Relaxed structures from a DFT study of interstitial O in amorphous In-Zn oxide (In:Zn = 1:1)

They can include metastable forms and reference structures, such as a clean host or a free molecule. Learned potentials proposed many of the starting structures, and made any amorphous part.

A periodic cell (In36O91Zn36), relaxed in r2SCAN:
163
Lattice="12.8171 0 0 0 12.8171 0 0 0 12.8171" pbc="T T T"
O 6.617 0.539 0.008
O 12.757 1.129 0.073
In 1.917 2.145 0.177
O 11.159 6.157 0.245
Zn 6.866 7.31 0.188
O 1.233 6.02 0.3
O 12.708 9.013 0.315
O 4.479 10.405 0.528
In 7.956 2.173 0.564
O 4.019 2.554 0.574
O 9.737 3.33 0.653
O 7.335 9.114 0.845
Zn 11.331 10.22 0.865
In 5.457 4.395 0.972
Zn 12.697 7.2 0.99
O 1.028 11.392 0.973
In 6.385 11.417 0.985
In 3.092 11.91 1.218
O 6.975 5.782 1.274
Zn 2.478 4.896 1.498
O 2.738 7.845 1.523
Zn 9.55 12.554 1.452
O 1.107 3.529 1.583
In 9.793 5.119 1.602
Zn 1.238 9.517 1.67
O 11.292 11.934 1.933
In 0.274 0.262 2.139
O 2.339 0.882 2.107
O 6.416 2.742 2.088
In 4.243 9.012 2.156
O 8.147 11.369 2.167
O 4.972 12.448 2.303
In 4.495 1.716 2.416
O 9.169 7.039 2.47
O 4.133 4.843 2.557
In 8.424 9.206 2.588
O 10.56 9.385 2.606
O 8.792 1.309 2.754
O 0.22 7.953 2.827
O 2.705 10.32 2.794
O 11.334 5.173 3.115
Zn 7.532 6.035 3.125
O 5.809 9.676 3.219
In 0.106 3.736 3.385
O 8.612 4.412 3.396
Zn 1.933 7.357 3.436
In 11.092 7.439 3.405
O 12.247 1.683 3.521
Zn 7.602 2.742 3.643
O 1.508 5.426 3.787
In 11.312 10.947 3.82
Zn 8.141 12.565 3.77
Zn 10.347 1.492 3.973
Zn 5.138 11.428 4.003
O 0.412 11.834 4.067
O 4.246 2.098 4.348
O 3.58 7.553 4.444
In 4.361 5.526 4.456
O 6.316 6.474 4.549
O 8.159 8.977 4.641
Zn 2.019 10.757 4.571
O 9.981 12.399 4.609
Zn 6.11 8.385 4.666
O 2.35 4.867 4.876
In 10.048 4.852 4.943
O 6.76 12.046 4.93
Zn 0.151 0.6 5.183
Zn 3.329 0.714 5.229
O 10.514 6.869 5.281
O 3.682 11.65 5.312
O 10.114 2.777 5.429
O 7.047 2.071 5.452
O 12.51 3.941 5.47
O 11.139 9.915 5.596
O 1.437 9.264 5.668
O 1.689 1.429 5.843
Zn 7.355 10.432 5.819
Zn 5.232 2.676 5.868
O 5.678 9.482 6.182
O 5.06 4.556 6.276
In 9.521 8.461 6.286
O 8.415 4.848 6.377
In 3.1 8.177 6.443
Zn 6.981 0.295 6.6
In 1.073 4.986 6.61
In 6.758 6.01 6.668
In 10.258 11.947 6.688
O 11.858 0.529 6.799
In 8.458 2.828 6.822
In 11.701 2.682 7.017
In 12.641 9.44 6.984
Zn 4.636 11.118 6.998
O 8.821 10.448 7.06
O 4.298 1.484 7.197
O 8.835 0.616 7.287
O 4.923 6.957 7.323
O 2.183 6.544 7.431
O 7.899 7.63 7.396
In 2.259 1.687 7.791
O 11.056 8.21 7.78
O 3.602 9.653 7.85
O 6.229 11.822 7.851
O 2.272 3.837 8.012
O 12.294 4.834 8.026
Zn 5.581 8.729 7.961
In 3.969 5.16 8.102
O 11.588 11.025 8.221
O 10.079 2.994 8.283
O 0.273 2.044 8.603
O 7.201 2.455 8.571
O 0.902 8.813 8.661
Zn 7.805 10.961 8.703
Zn 5.311 1.905 8.757
O 2.011 12.659 8.884
In 11.785 6.703 9.012
In 12.612 12.739 9.039
In 9.098 1.368 9.306
Zn 10.721 9.608 9.302
Zn 1.91 7.206 9.433
In 2.208 10.294 9.375
O 4.853 3.731 9.54
O 6.807 5.784 9.505
In 8.174 7.413 9.463
In 0.668 3.857 9.646
O 8.81 9.518 9.704
O 9.927 6.073 9.821
O 6.1 8.577 9.761
Zn 10.16 4.168 9.874
O 3.533 6.144 10.004
O 8.355 12.37 10.039
In 7.003 3.844 10.201
O 0.54 5.97 10.243
O 11.013 0.656 10.278
Zn 5.333 6.822 10.3
O 3.86 10.976 10.342
Zn 3.365 0.007 10.421
O 5.116 0.892 10.404
O 11.451 8.287 10.574
O 0.46 11.107 10.556
O 8.903 2.928 10.761
Zn 6.653 12.616 10.907
Zn 3.592 4.255 10.967
O 2.197 8.536 11.022
O 1.99 3.2 11.137
O 11.792 3.765 11.055
Zn 0.265 9.148 11.22
In 4.966 9.637 11.339
Zn 9.923 12.204 11.289
Zn 10.283 7.054 11.612
O 8.364 7.494 11.646
O 6.671 10.834 11.701
In 8.361 9.602 11.791
Zn 0.755 12.246 12.048
Zn 5.194 1.782 12.113
In 10.996 2.145 12.132
Zn 12.692 5.188 12.05
O 5.065 7.687 12.147
O 2.614 0.241 12.181
O 6.486 3.351 12.168
In 2.953 7.061 12.327
O 10.008 10.668 12.373
O 9.492 0.767 12.675
O 3.824 5.167 12.667

A periodic cell (In36O91Zn36), relaxed in HSE06:
163
Lattice="12.8171 0 0 0 12.8171 0 0 0 12.8171" pbc="T T T"
O 12.758 1.13 0.085
In 1.909 2.145 0.191
O 11.17 6.148 0.243
Zn 6.872 7.337 0.175
O 1.242 6.027 0.298
O 12.689 9.024 0.328
In 7.953 2.214 0.495
O 4.493 10.445 0.519
O 4.008 2.554 0.578
O 9.734 3.345 0.634
O 7.367 9.129 0.844
Zn 11.296 10.225 0.873
In 5.443 4.4 0.972
Zn 12.703 7.204 0.986
O 1.036 11.401 0.973
In 6.398 11.454 0.973
In 3.09 11.929 1.216
O 6.897 5.824 1.274
Zn 2.478 4.883 1.494
O 2.742 7.863 1.532
Zn 9.559 12.622 1.497
O 1.103 3.523 1.602
In 9.847 5.104 1.62
Zn 1.231 9.527 1.665
O 11.289 11.933 1.947
O 6.428 2.736 2.049
In 0.274 0.25 2.145
O 2.33 0.883 2.098
In 4.236 9.054 2.118
O 8.145 11.387 2.157
O 4.976 12.466 2.282
In 4.502 1.726 2.406
O 9.196 7.019 2.45
O 4.131 4.814 2.57
In 8.426 9.225 2.588
O 10.548 9.39 2.624
O 8.822 1.309 2.794
O 0.199 7.933 2.832
O 2.703 10.334 2.777
Zn 7.525 6.044 3.088
O 11.334 5.139 3.16
O 5.791 9.666 3.204
In 0.117 3.719 3.409
O 8.593 4.417 3.365
Zn 1.928 7.353 3.435
In 11.081 7.444 3.414
O 12.253 1.67 3.516
Zn 7.601 2.727 3.616
O 1.513 5.415 3.802
In 11.315 10.945 3.831
Zn 8.167 12.551 3.786
Zn 10.363 1.502 4.019
Zn 5.164 11.436 3.981
O 0.405 11.823 4.065
O 4.288 2.061 4.336
In 4.355 5.541 4.447
O 6.308 6.481 4.529
O 3.561 7.546 4.48
O 8.159 8.973 4.627
Zn 2.029 10.76 4.568
O 10.002 12.391 4.63
Zn 6.09 8.394 4.654
O 2.35 4.913 4.875
In 9.964 4.873 4.924
O 6.778 12.034 4.932
Zn 0.153 0.602 5.184
Zn 3.376 0.7 5.253
O 10.475 6.862 5.265
O 3.71 11.629 5.294
O 10.124 2.829 5.444
O 7.059 2.08 5.453
O 12.635 3.819 5.497
O 11.147 9.885 5.583
O 1.433 9.274 5.676
Zn 7.36 10.417 5.83
O 1.72 1.338 5.865
Zn 5.237 2.692 5.861
O 5.703 9.457 6.198
O 5.042 4.572 6.258
In 9.523 8.463 6.284
O 8.364 4.838 6.359
In 3.056 8.162 6.457
Zn 6.994 0.295 6.596
In 1.102 4.946 6.626
In 6.744 6.036 6.632
In 10.265 11.958 6.699
O 11.846 0.547 6.797
In 8.455 2.833 6.826
In 11.694 2.693 7.033
In 12.637 9.438 6.977
Zn 4.654 11.085 6.972
O 8.846 10.45 7.052
O 4.294 1.508 7.201
O 8.846 0.625 7.292
O 4.935 6.933 7.346
O 2.188 6.518 7.434
O 7.933 7.596 7.4
In 2.252 1.677 7.789
O 11.073 8.192 7.763
O 3.6 9.634 7.843
O 6.242 11.805 7.832
O 2.28 3.82 8.037
O 12.298 4.825 8.008
Zn 5.533 8.713 7.981
In 3.974 5.153 8.105
O 11.599 11.026 8.208
O 10.067 3.001 8.287
O 0.271 2.04 8.603
O 7.197 2.465 8.567
O 0.924 8.814 8.627
Zn 7.824 10.968 8.694
Zn 5.303 1.915 8.766
O 1.999 12.67 8.894
In 11.762 6.676 8.997
In 12.611 12.738 9.037
In 9.099 1.38 9.305
Zn 10.722 9.585 9.284
Zn 1.892 7.185 9.443
In 2.2 10.268 9.38
O 4.848 3.741 9.546
In 8.163 7.412 9.467
In 0.653 3.839 9.646
O 6.813 5.797 9.585
O 8.81 9.512 9.697
O 9.92 6.066 9.82
O 6.095 8.584 9.773
Zn 10.146 4.157 9.901
O 3.532 6.14 9.998
O 8.356 12.39 10.031
In 6.984 3.848 10.193
O 0.513 5.944 10.221
O 11.015 0.662 10.273
Zn 5.32 6.832 10.32
O 5.102 0.887 10.404
O 3.833 10.947 10.354
Zn 3.358 12.803 10.423
O 11.461 8.266 10.552
O 0.467 11.106 10.551
O 8.864 2.924 10.759
Zn 6.654 12.627 10.899
Zn 3.563 4.275 10.967
O 2.163 8.507 11.025
O 11.784 3.748 11.06
O 1.957 3.229 11.169
Zn 0.247 9.15 11.233
In 4.989 9.657 11.341
Zn 9.908 12.229 11.298
Zn 10.286 7.048 11.606
O 8.375 7.518 11.641
O 6.685 10.844 11.706
In 8.37 9.612 11.781
Zn 12.703 5.19 12.04
Zn 0.77 12.245 12.049
Zn 5.189 1.784 12.114
In 11.018 2.138 12.148
O 2.616 0.253 12.185
O 6.466 3.366 12.157
O 5.043 7.726 12.159
In 2.951 7.073 12.344
O 10.027 10.657 12.326
O 9.502 0.79 12.687
O 3.826 5.186 12.67
O 6.634 0.558 12.806

A periodic cell (In36O91Zn36, charge -1, net moment 1 μB), relaxed in r2SCAN:
163
Lattice="12.8171 0 0 0 12.8171 0 0 0 12.8171" pbc="T T T"
O 12.798 1.052 0.094
In 1.871 2.121 0.238
In 7.998 2.372 0.228
O 1.31 5.995 0.226
O 11.245 6.095 0.31
O 3.912 2.604 0.544
O 7.861 5.187 0.479
Zn 7.618 7.059 0.503
O 12.805 8.956 0.46
O 4.667 10.552 0.503
O 9.909 3.135 0.744
O 7.377 8.963 0.777
Zn 11.377 10.181 0.893
In 6.391 11.75 0.939
In 5.679 4.646 1.001
O 1.104 11.329 0.992
Zn 0.025 7.119 1.108
In 3.167 11.934 1.302
Zn 2.605 4.848 1.357
O 2.938 8.016 1.361
In 4.947 8.587 1.453
In 9.759 5.005 1.567
Zn 1.63 9.464 1.599
Zn 9.551 12.744 1.551
O 1.134 3.616 1.668
O 6.122 6.692 1.732
O 11.255 11.919 1.903
O 6.422 2.841 1.973
O 2.29 0.911 2.128
O 8.108 11.426 2.103
In 0.286 0.161 2.179
O 5.003 12.649 2.317
In 4.436 1.966 2.435
O 9.023 7.025 2.357
O 4.126 4.599 2.606
In 8.255 9.306 2.638
O 10.468 9.366 2.568
O 2.924 10.429 2.835
O 8.786 1.311 2.873
O 0.159 7.709 2.963
O 5.856 9.51 3.117
O 11.256 5.049 3.219
Zn 7.396 6.183 3.239
In 10.946 7.413 3.335
O 8.421 4.5 3.367
O 12.226 1.638 3.498
In 0.168 3.732 3.477
Zn 7.54 2.739 3.557
In 11.243 10.917 3.794
Zn 4.987 11.21 3.78
Zn 8.069 12.571 3.814
Zn 10.353 1.509 4.046
Zn 1.642 7.438 4.103
O 0.344 11.764 4.074
O 4.087 2.146 4.395
O 1.776 5.406 4.517
In 4.037 5.457 4.463
Zn 2.012 10.734 4.503
O 6.091 6.477 4.608
Zn 5.395 8.326 4.597
O 8.277 8.948 4.635
O 9.941 12.382 4.609
O 3.525 7.531 4.746
In 9.803 4.899 4.913
O 6.663 11.943 4.878
Zn 0.102 0.642 5.168
Zn 3.464 0.569 5.194
O 10.415 6.853 5.244
O 3.742 11.502 5.289
O 6.986 2.06 5.408
O 10.128 2.883 5.466
O 0.159 3.344 5.537
O 1.372 9.085 5.497
O 11.094 9.922 5.594
Zn 7.311 10.285 5.668
Zn 5.188 2.705 5.862
O 1.764 0.761 5.976
O 5.68 9.388 6.186
O 4.831 4.567 6.261
In 9.491 8.455 6.308
O 8.231 4.82 6.379
Zn 6.943 0.202 6.539
In 1.148 4.891 6.489
In 6.628 6.082 6.616
In 2.944 8.204 6.72
In 10.213 11.931 6.681
O 11.775 0.541 6.806
In 8.393 2.801 6.812
In 12.609 9.44 6.902
Zn 4.697 11.073 6.947
O 8.753 10.449 7.017
In 11.656 2.694 7.074
O 4.311 1.468 7.185
O 8.78 0.639 7.25
O 7.908 7.576 7.439
O 2.18 6.413 7.511
O 4.924 6.926 7.557
In 2.245 1.599 7.743
O 12.286 4.794 7.833
O 11.076 8.178 7.752
O 3.682 9.688 7.944
O 6.218 11.812 7.893
O 2.258 3.744 7.999
Zn 5.638 8.725 7.988
In 3.917 5.136 8.183
O 11.588 10.991 8.21
O 10.01 3.015 8.344
O 1.115 8.802 8.349
O 0.259 2.004 8.609
O 7.176 2.479 8.595
Zn 5.284 1.913 8.747
Zn 7.802 10.911 8.677
In 11.738 6.585 8.898
O 1.976 12.651 8.966
In 12.593 12.715 9.027
In 9.075 1.362 9.304
Zn 10.77 9.571 9.324
In 2.185 10.273 9.423
Zn 1.817 7.148 9.45
In 8.21 7.392 9.506
O 4.797 3.735 9.562
In 0.685 3.799 9.615
O 6.8 5.859 9.708
O 8.854 9.485 9.693
O 9.941 6.016 9.837
O 6.196 8.641 9.793
Zn 10.108 4.111 10.011
O 8.391 12.345 9.988
O 3.5 6.173 10.113
In 6.932 3.889 10.187
O 0.468 5.872 10.164
O 11.006 0.652 10.27
Zn 3.343 0.034 10.438
O 5.093 0.907 10.392
Zn 5.311 6.916 10.37
O 3.804 11.004 10.406
O 11.559 8.209 10.501
O 0.425 11.055 10.574
Zn 6.684 12.692 10.815
O 8.784 2.884 10.86
O 2.036 8.528 10.907
O 11.787 3.696 11.057
Zn 3.612 4.269 11.085
O 1.936 3.305 11.242
In 5.112 9.803 11.285
Zn 9.943 12.157 11.285
Zn 0.204 9.157 11.359
Zn 10.474 7.011 11.624
O 8.598 7.531 11.704
O 6.823 10.95 11.73
In 8.427 9.625 11.797
Zn 5.088 1.833 12.107
O 6.309 3.406 12.095
Zn 12.733 5.117 12.055
O 4.951 7.906 12.122
Zn 0.85 12.164 12.067
O 2.639 0.244 12.217
In 11.087 2.024 12.155
In 2.932 7.127 12.243
O 10.216 10.534 12.204
O 9.484 0.703 12.637
O 6.651 0.718 12.683
O 3.972 5.274 12.714

A periodic cell (In36O91Zn36, charge -1, net moment 1 μB), relaxed in HSE06:
163
Lattice="12.8171 0 0 0 12.8171 0 0 0 12.8171" pbc="T T T"
O 12.811 1.067 0.098
In 8.013 2.364 0.225
O 1.305 6.027 0.223
In 1.884 2.129 0.254
O 11.253 6.086 0.297
Zn 7.701 7.093 0.512
O 12.803 8.974 0.468
O 4.677 10.55 0.485
O 3.929 2.603 0.567
O 7.892 5.131 0.565
O 9.905 3.165 0.699
O 7.369 9.043 0.797
Zn 11.356 10.188 0.892
In 6.398 11.729 0.913
In 5.577 4.607 1.037
O 1.12 11.341 0.974
Zn 0.006 7.134 1.107
O 2.984 8.042 1.339
In 3.175 11.936 1.275
Zn 2.558 4.883 1.377
In 5.013 8.559 1.403
In 9.856 4.981 1.622
Zn 1.672 9.48 1.563
Zn 9.558 12.76 1.56
O 1.121 3.61 1.686
O 6.166 6.601 1.683
O 11.263 11.928 1.908
O 6.38 2.85 2.007
O 2.29 0.904 2.109
O 8.093 11.472 2.109
In 0.296 0.152 2.173
O 9.059 6.978 2.312
O 5.005 12.627 2.284
In 4.436 1.909 2.439
O 4.06 4.646 2.636
In 8.223 9.37 2.64
O 10.434 9.398 2.574
O 2.924 10.47 2.827
O 8.797 1.337 2.878
O 0.099 7.667 2.974
O 5.828 9.468 3.112
Zn 7.389 6.165 3.222
O 11.276 4.99 3.261
In 10.897 7.465 3.345
O 8.444 4.505 3.374
O 12.237 1.625 3.499
In 0.176 3.699 3.502
Zn 7.539 2.757 3.558
Zn 4.95 11.181 3.745
In 11.23 10.939 3.794
Zn 8.058 12.599 3.814
Zn 10.361 1.517 4.059
Zn 1.575 7.419 4.14
O 0.33 11.767 4.062
O 4.097 2.082 4.385
In 4.008 5.485 4.485
Zn 2 10.745 4.489
O 1.748 5.42 4.558
O 6.088 6.477 4.607
Zn 5.357 8.316 4.612
O 8.295 8.954 4.612
O 9.938 12.393 4.612
O 3.488 7.54 4.802
In 9.806 4.897 4.923
O 6.663 11.932 4.871
Zn 3.469 0.542 5.243
Zn 0.113 0.64 5.173
O 10.376 6.859 5.223
O 3.745 11.47 5.29
O 6.985 2.069 5.419
O 10.138 2.894 5.481
O 1.314 9.098 5.476
O 0.201 3.308 5.557
O 11.087 9.927 5.577
Zn 7.311 10.276 5.664
Zn 5.169 2.706 5.843
O 1.763 0.71 6.011
O 4.775 4.559 6.234
O 5.706 9.352 6.202
In 9.492 8.468 6.306
O 8.226 4.801 6.363
Zn 6.949 0.196 6.528
In 1.154 4.879 6.511
In 6.668 6.095 6.591
In 2.831 8.243 6.725
In 10.208 11.947 6.676
O 11.766 0.546 6.806
In 8.393 2.797 6.813
In 12.579 9.466 6.901
Zn 4.718 11.031 6.933
O 8.767 10.46 7.002
In 11.657 2.696 7.071
O 4.288 1.494 7.199
O 8.783 0.646 7.254
O 7.971 7.54 7.447
O 2.209 6.412 7.514
O 5.037 6.829 7.644
In 2.228 1.605 7.743
O 11.091 8.174 7.732
O 12.28 4.809 7.802
O 3.68 9.653 7.939
O 6.221 11.807 7.877
O 2.251 3.745 8.023
Zn 5.578 8.684 8.001
In 3.927 5.119 8.175
O 11.592 11.001 8.199
O 10.014 3.014 8.336
O 1.13 8.822 8.3
O 0.249 2.015 8.602
O 7.176 2.491 8.593
Zn 7.812 10.925 8.668
Zn 5.283 1.918 8.753
In 11.724 6.578 8.881
O 1.96 12.681 8.981
In 12.593 12.721 9.017
In 9.085 1.378 9.299
Zn 10.761 9.561 9.311
In 2.177 10.252 9.434
Zn 1.824 7.118 9.454
In 8.21 7.406 9.518
O 4.803 3.743 9.573
In 0.676 3.785 9.624
O 8.851 9.506 9.687
O 6.861 5.859 9.847
O 9.954 6.015 9.829
O 6.193 8.644 9.792
Zn 10.11 4.11 10.01
O 8.394 12.38 9.981
O 0.452 5.853 10.136
O 3.503 6.164 10.114
In 6.92 3.878 10.191
O 11.018 0.655 10.264
Zn 3.353 0.022 10.437
O 5.094 0.921 10.406
Zn 5.324 6.903 10.366
O 3.793 10.984 10.393
O 11.58 8.208 10.475
O 0.445 11.054 10.568
O 8.772 2.888 10.846
Zn 6.691 12.71 10.816
O 2.025 8.509 10.889
O 11.789 3.686 11.054
Zn 3.579 4.292 11.074
O 1.913 3.314 11.26
In 5.119 9.806 11.269
Zn 9.931 12.178 11.284
Zn 0.202 9.16 11.365
Zn 10.484 7.02 11.606
O 8.628 7.57 11.68
O 6.818 10.959 11.699
In 8.419 9.635 11.793
Zn 12.74 5.128 12.042
Zn 5.12 1.848 12.126
O 6.348 3.435 12.131
O 4.941 7.918 12.105
Zn 0.868 12.184 12.057
O 2.656 0.262 12.217
In 11.108 2.025 12.155
In 2.938 7.138 12.245
O 10.194 10.553 12.206
O 9.508 0.726 12.646
O 6.675 0.72 12.696
O 3.936 5.272 12.718

A periodic cell (In36O91Zn36, charge -2), relaxed in r2SCAN:
163
Lattice="12.8171 0 0 0 12.8171 0 0 0 12.8171" pbc="T T T"
O 0.005 1.024 0.084
In 1.871 2.113 0.235
In 8.017 2.578 0.204
O 1.302 6.013 0.228
O 11.248 6.093 0.305
O 3.896 2.595 0.549
Zn 7.704 6.923 0.496
O 12.806 8.972 0.467
O 4.699 10.566 0.508
O 7.931 4.948 0.56
O 10.03 3.07 0.809
O 7.368 8.958 0.777
Zn 11.365 10.196 0.888
In 6.413 11.797 0.937
In 5.668 4.661 1.014
O 1.121 11.325 0.994
Zn 0.012 7.136 1.105
Zn 2.584 4.84 1.347
O 2.987 8.051 1.347
In 3.186 11.945 1.299
In 5.048 8.547 1.407
Zn 9.534 0.004 1.538
In 9.798 4.956 1.598
Zn 1.675 9.473 1.585
O 1.104 3.613 1.652
O 6.102 6.655 1.73
O 11.235 11.942 1.894
O 6.379 2.853 1.999
O 2.279 0.913 2.134
O 8.121 11.455 2.106
In 0.284 0.151 2.178
O 5.003 12.672 2.315
O 9.04 6.999 2.352
In 4.41 1.997 2.457
O 4.078 4.545 2.619
In 8.243 9.309 2.61
O 10.465 9.373 2.557
O 8.783 1.329 2.908
O 2.937 10.468 2.853
O 0.145 7.695 2.969
O 5.856 9.504 3.12
Zn 7.376 6.157 3.199
O 11.265 5.037 3.255
In 10.929 7.418 3.333
O 8.418 4.494 3.425
O 12.228 1.632 3.504
In 0.171 3.723 3.483
Zn 7.521 2.745 3.559
In 11.218 10.929 3.784
Zn 4.953 11.188 3.751
Zn 8.065 12.571 3.817
Zn 10.354 1.523 4.056
Zn 1.629 7.434 4.107
O 0.328 11.76 4.071
O 4.054 2.138 4.423
In 4.039 5.454 4.449
O 1.758 5.4 4.512
Zn 2 10.741 4.51
O 6.094 6.467 4.613
Zn 5.39 8.311 4.579
O 8.3 8.977 4.614
O 9.938 12.393 4.62
O 3.515 7.52 4.741
In 9.795 4.914 4.946
O 6.649 11.952 4.875
Zn 3.463 0.549 5.207
Zn 0.103 0.647 5.17
O 10.414 6.868 5.253
O 3.742 11.487 5.294
O 6.972 2.067 5.424
O 10.137 2.894 5.487
O 0.193 3.298 5.545
O 1.372 9.082 5.498
O 11.095 9.934 5.591
Zn 7.302 10.29 5.643
Zn 5.173 2.702 5.874
O 1.759 0.689 6.005
O 5.678 9.382 6.168
O 4.821 4.568 6.259
In 9.486 8.477 6.303
O 8.239 4.827 6.432
Zn 6.945 0.2 6.536
In 1.145 4.883 6.482
In 6.623 6.084 6.623
In 2.952 8.198 6.718
In 10.21 11.934 6.686
O 11.775 0.541 6.814
In 8.391 2.798 6.819
In 12.606 9.442 6.901
Zn 4.7 11.068 6.943
O 8.741 10.461 7.009
In 11.657 2.694 7.081
O 4.303 1.46 7.196
O 8.78 0.646 7.253
O 7.896 7.598 7.428
O 2.171 6.41 7.504
O 4.907 6.94 7.543
In 2.238 1.594 7.742
O 12.277 4.799 7.809
O 11.068 8.187 7.75
O 3.677 9.69 7.94
O 6.214 11.812 7.888
O 2.25 3.74 7.992
Zn 5.658 8.73 7.97
In 3.908 5.139 8.176
O 11.588 10.988 8.212
O 1.111 8.794 8.345
O 10.014 3.013 8.358
O 0.258 2.006 8.614
O 7.175 2.47 8.601
Zn 7.794 10.913 8.683
Zn 5.283 1.89 8.758
In 11.742 6.59 8.885
O 1.974 12.656 8.981
In 12.593 12.711 9.028
In 9.08 1.375 9.319
Zn 10.762 9.575 9.337
In 2.182 10.259 9.425
O 4.78 3.727 9.53
Zn 1.818 7.139 9.452
In 8.216 7.402 9.495
In 0.693 3.796 9.621
O 6.782 5.871 9.64
O 8.849 9.505 9.697
O 9.949 6.011 9.81
O 6.2 8.667 9.777
Zn 10.118 4.117 10.02
O 8.398 12.36 9.976
O 3.503 6.168 10.102
In 6.903 3.908 10.159
O 0.464 5.862 10.155
O 11.011 0.644 10.266
Zn 5.31 6.939 10.341
Zn 3.357 0.03 10.439
O 5.104 0.898 10.41
O 3.79 10.994 10.415
O 11.564 8.2 10.492
O 0.427 11.044 10.572
O 8.761 2.933 10.865
O 2.023 8.518 10.904
Zn 6.732 12.742 10.858
O 11.797 3.686 11.057
Zn 3.639 4.261 11.092
O 1.951 3.298 11.236
In 5.137 9.832 11.288
Zn 9.929 12.148 11.292
Zn 0.195 9.15 11.365
Zn 10.468 7 11.613
O 8.593 7.504 11.652
O 6.847 10.98 11.73
In 8.413 9.589 11.823
O 6.217 3.455 12.046
Zn 5.101 1.832 12.134
Zn 12.728 5.115 12.063
O 4.945 7.915 12.077
Zn 0.871 12.145 12.064
O 2.652 0.236 12.218
In 11.115 1.999 12.164
In 2.937 7.137 12.25
O 10.218 10.508 12.181
O 9.482 0.718 12.603
O 6.706 0.79 12.7
O 3.947 5.278 12.723

A periodic cell (In36O91Zn36, charge -2), relaxed in HSE06:
163
Lattice="12.8171 0 0 0 12.8171 0 0 0 12.8171" pbc="T T T"
O 0.01 1.035 0.086
In 1.875 2.111 0.249
In 8.025 2.611 0.177
O 1.313 6.017 0.224
O 11.249 6.085 0.295
Zn 7.723 6.921 0.495
O 12.801 8.973 0.473
O 4.71 10.58 0.502
O 3.892 2.585 0.564
O 7.937 4.937 0.576
O 10.026 3.08 0.786
O 7.385 8.967 0.785
Zn 11.348 10.193 0.893
In 6.413 11.804 0.928
In 5.662 4.666 1.023
O 1.126 11.33 0.98
Zn 0.011 7.13 1.102
O 3.003 8.069 1.327
In 3.185 11.953 1.292
Zn 2.588 4.843 1.361
In 5.059 8.551 1.393
Zn 9.535 0.018 1.538
In 9.8 4.951 1.601
Zn 1.69 9.485 1.553
O 1.115 3.606 1.678
O 6.111 6.66 1.709
O 11.236 11.941 1.905
O 6.363 2.868 2.007
O 2.263 0.899 2.123
O 8.11 11.462 2.097
In 0.283 0.138 2.173
O 9.054 6.989 2.344
O 5.002 12.671 2.296
In 4.43 1.982 2.45
O 4.082 4.597 2.635
In 8.234 9.328 2.614
O 10.454 9.382 2.571
O 2.93 10.484 2.835
O 8.789 1.329 2.922
O 0.107 7.646 2.976
O 5.842 9.492 3.115
Zn 7.367 6.156 3.187
O 11.248 4.996 3.255
In 10.902 7.426 3.334
O 8.414 4.5 3.428
O 12.225 1.615 3.504
In 0.137 3.692 3.477
Zn 7.525 2.749 3.553
Zn 4.954 11.19 3.737
In 11.213 10.931 3.789
Zn 8.073 12.562 3.812
Zn 10.352 1.518 4.077
Zn 1.588 7.414 4.136
O 0.32 11.754 4.065
O 4.079 2.105 4.402
In 4.026 5.481 4.466
Zn 1.998 10.737 4.493
O 1.768 5.42 4.556
O 6.092 6.478 4.613
Zn 5.37 8.318 4.592
O 8.316 8.993 4.607
O 9.944 12.384 4.629
O 3.499 7.538 4.78
In 9.785 4.909 4.939
O 6.661 11.942 4.873
Zn 0.106 0.631 5.172
Zn 3.455 0.55 5.224
O 10.388 6.861 5.234
O 3.741 11.484 5.283
O 6.974 2.072 5.438
O 10.134 2.902 5.496
O 0.182 3.315 5.538
O 1.335 9.088 5.488
O 11.098 9.933 5.588
Zn 7.31 10.285 5.663
Zn 5.162 2.708 5.862
O 1.756 0.713 6.012
O 4.786 4.569 6.239
O 5.698 9.363 6.186
In 9.493 8.476 6.296
O 8.225 4.815 6.414
Zn 6.954 0.206 6.526
In 1.149 4.874 6.494
In 6.649 6.102 6.602
In 2.874 8.215 6.722
In 10.211 11.941 6.688
O 11.768 0.546 6.812
In 8.39 2.8 6.823
In 12.589 9.452 6.904
Zn 4.713 11.044 6.92
O 8.765 10.46 7.014
In 11.657 2.7 7.074
O 4.287 1.485 7.208
O 8.79 0.65 7.258
O 7.952 7.564 7.433
O 2.19 6.407 7.511
O 4.974 6.879 7.591
In 2.231 1.604 7.745
O 11.085 8.176 7.735
O 12.276 4.809 7.792
O 3.668 9.669 7.927
O 6.221 11.804 7.863
O 2.242 3.744 8.004
Zn 5.585 8.71 7.991
In 3.916 5.129 8.168
O 11.599 10.994 8.204
O 1.125 8.803 8.312
O 10.018 3.011 8.351
O 0.25 2.018 8.6
O 7.178 2.479 8.602
Zn 7.805 10.925 8.68
Zn 5.284 1.895 8.768
In 11.726 6.576 8.875
O 1.961 12.687 8.989
In 12.596 12.719 9.016
In 9.089 1.383 9.313
Zn 10.756 9.56 9.32
In 2.178 10.227 9.441
O 4.784 3.737 9.53
Zn 1.819 7.106 9.459
In 8.211 7.409 9.501
In 0.688 3.782 9.629
O 6.819 5.876 9.736
O 8.848 9.504 9.703
O 9.951 6.011 9.807
O 6.194 8.674 9.781
Zn 10.12 4.112 10.02
O 8.398 12.381 9.972
O 0.446 5.843 10.138
O 3.507 6.159 10.105
In 6.894 3.905 10.159
O 11.022 0.641 10.251
Zn 3.365 0.009 10.439
O 5.104 0.897 10.419
Zn 5.316 6.936 10.351
O 3.782 10.967 10.406
O 11.573 8.194 10.474
O 0.449 11.037 10.566
O 8.75 2.933 10.85
O 2.012 8.492 10.895
Zn 6.744 12.756 10.876
O 11.797 3.671 11.056
Zn 3.62 4.276 11.089
O 1.937 3.3 11.249
In 5.148 9.839 11.29
Zn 9.927 12.16 11.289
Zn 0.19 9.145 11.369
Zn 10.47 7 11.601
O 8.604 7.522 11.655
O 6.853 10.98 11.73
In 8.416 9.592 11.825
O 6.225 3.459 12.05
Zn 5.116 1.837 12.147
Zn 12.73 5.122 12.056
O 4.935 7.935 12.075
Zn 0.886 12.156 12.055
O 2.664 0.241 12.221
In 11.127 1.999 12.168
O 10.207 10.516 12.182
In 2.946 7.135 12.256
O 9.507 0.728 12.601
O 6.726 0.799 12.712
O 3.954 5.279 12.727
